Relaxed crystal structures

Cs3Ga8Sn (I-4m2), relaxed in r2SCAN:
{"group": "I-4m2", "cell": {"a": 6.555, "c": 15.546}, "sites": [["Cs", "2a", 0, 0, 0], ["Cs", "4f", 0, 0.5, 0.1286], ["Ga", "8i", 0.2068, 0, 0.225], ["Ga", "8i", 0.3146, 0, 0.3835], ["Sn", "2b", 0, 0, 0.5]]}

Rb3AuGa8 (I-4m2), relaxed in r2SCAN:
{"group": "I-4m2", "cell": {"a": 6.105, "c": 15.873}, "sites": [["Rb", "2a", 0, 0, 0], ["Rb", "4f", 0, 0.5, 0.13], ["Ga", "8i", 0.2116, 0, 0.2207], ["Ga", "8i", 0.2921, 0, 0.388], ["Au", "2b", 0, 0, 0.5]]}

InGa5 (I-4m2), relaxed in r2SCAN:
{"group": "I-4m2", "cell": {"a": 5.681, "c": 14.738}, "sites": [["Ga", "2a", 0, 0, 0], ["Ga", "2b", 0, 0, 0.5], ["In", "4f", 0, 0.5, 0.0253], ["Ga", "8i", 0.257, 0, 0.1604], ["Ga", "8i", 0.2309, 0, 0.6913]]}

Cs3Ga8Bi (I-4m2), relaxed in r2SCAN:
{"group": "I-4m2", "cell": {"a": 6.495, "c": 16.787}, "sites": [["Cs", "2a", 0, 0, 0], ["Cs", "4f", 0, 0.5, 0.1351], ["Ga", "8i", 0.2042, 0, 0.2286], ["Ga", "8i", 0.3125, 0, 0.3753], ["Bi", "2b", 0, 0, 0.5]]}

Cs3Ga8Pb (I-4m2), relaxed in r2SCAN:
{"group": "I-4m2", "cell": {"a": 6.561, "c": 15.977}, "sites": [["Cs", "2a", 0, 0, 0], ["Cs", "4f", 0, 0.5, 0.1302], ["Ga", "8i", 0.2052, 0, 0.2258], ["Ga", "8i", 0.3148, 0, 0.3792], ["Pb", "2b", 0, 0, 0.5]]}

Cs3In4Ga4Sn (I-4m2), relaxed in r2SCAN:
{"group": "I-4m2", "cell": {"a": 6.883, "c": 16.472}, "sites": [["Cs", "2a", 0, 0, 0], ["Cs", "4f", 0, 0.5, 0.1298], ["Ga", "8i", 0.1924, 0, 0.2164], ["In", "8i", 0.2941, 0, 0.3756], ["Sn", "2b", 0, 0, 0.5]]}

K2BaGa9 (I-4m2), relaxed in PBEsol:
{"group": "I-4m2", "cell": {"a": 6.206, "c": 14.644}, "sites": [["Ba", "2a", 0, 0, 0], ["K", "4f", 0, 0.5, 0.1319], ["Ga", "8i", 0.2069, 0, 0.2169], ["Ga", "8i", 0.2996, 0, 0.3902], ["Ga", "2b", 0, 0, 0.5]]}

Cs3MgGa8 (I-4m2), relaxed in PBEsol:
{"group": "I-4m2", "cell": {"a": 6.295, "c": 16.17}, "sites": [["Cs", "2a", 0, 0, 0], ["Cs", "4f", 0, 0.5, 0.1315], ["Ga", "8i", 0.2114, 0, 0.2214], ["Ga", "8i", 0.3005, 0, 0.3802], ["Mg", "2b", 0, 0, 0.5]]}

Cs3LiGa8 (I-4m2), relaxed in r2SCAN:
{"group": "I-4m2", "cell": {"a": 6.209, "c": 16.905}, "sites": [["Cs", "2a", 0, 0, 0], ["Cs", "4f", 0, 0.5, 0.1319], ["Ga", "8i", 0.214, 0, 0.2226], ["Ga", "8i", 0.2925, 0, 0.3791], ["Li", "2b", 0, 0, 0.5]]}

K3Ga8Sn (I-4m2), relaxed in r2SCAN:
{"group": "I-4m2", "cell": {"a": 6.355, "c": 15.104}, "sites": [["K", "2a", 0, 0, 0], ["K", "4f", 0, 0.5, 0.1286], ["Ga", "8i", 0.2004, 0, 0.218], ["Ga", "8i", 0.3069, 0, 0.381], ["Sn", "2b", 0, 0, 0.5]]}

K3MgGa8 (I-4m2), relaxed in PBEsol:
{"group": "I-4m2", "cell": {"a": 6.086, "c": 16.158}, "sites": [["K", "2a", 0, 0, 0], ["K", "4f", 0, 0.5, 0.1357], ["Ga", "8i", 0.2085, 0, 0.2181], ["Ga", "8i", 0.2934, 0, 0.3809], ["Mg", "2b", 0, 0, 0.5]]}

K3ZnGa8 (I-4m2), relaxed in PBEsol:
{"group": "I-4m2", "cell": {"a": 6.058, "c": 15.178}, "sites": [["K", "2a", 0, 0, 0], ["K", "4f", 0, 0.5, 0.1269], ["Ga", "8i", 0.2095, 0, 0.2178], ["Ga", "8i", 0.294, 0, 0.3915], ["Zn", "2b", 0, 0, 0.5]]}

K3CdGa8 (I-4m2), relaxed in r2SCAN:
{"group": "I-4m2", "cell": {"a": 6.151, "c": 15.768}, "sites": [["K", "2a", 0, 0, 0], ["K", "4f", 0, 0.5, 0.1294], ["Ga", "8i", 0.208, 0, 0.2193], ["Ga", "8i", 0.2996, 0, 0.3842], ["Cd", "2b", 0, 0, 0.5]]}
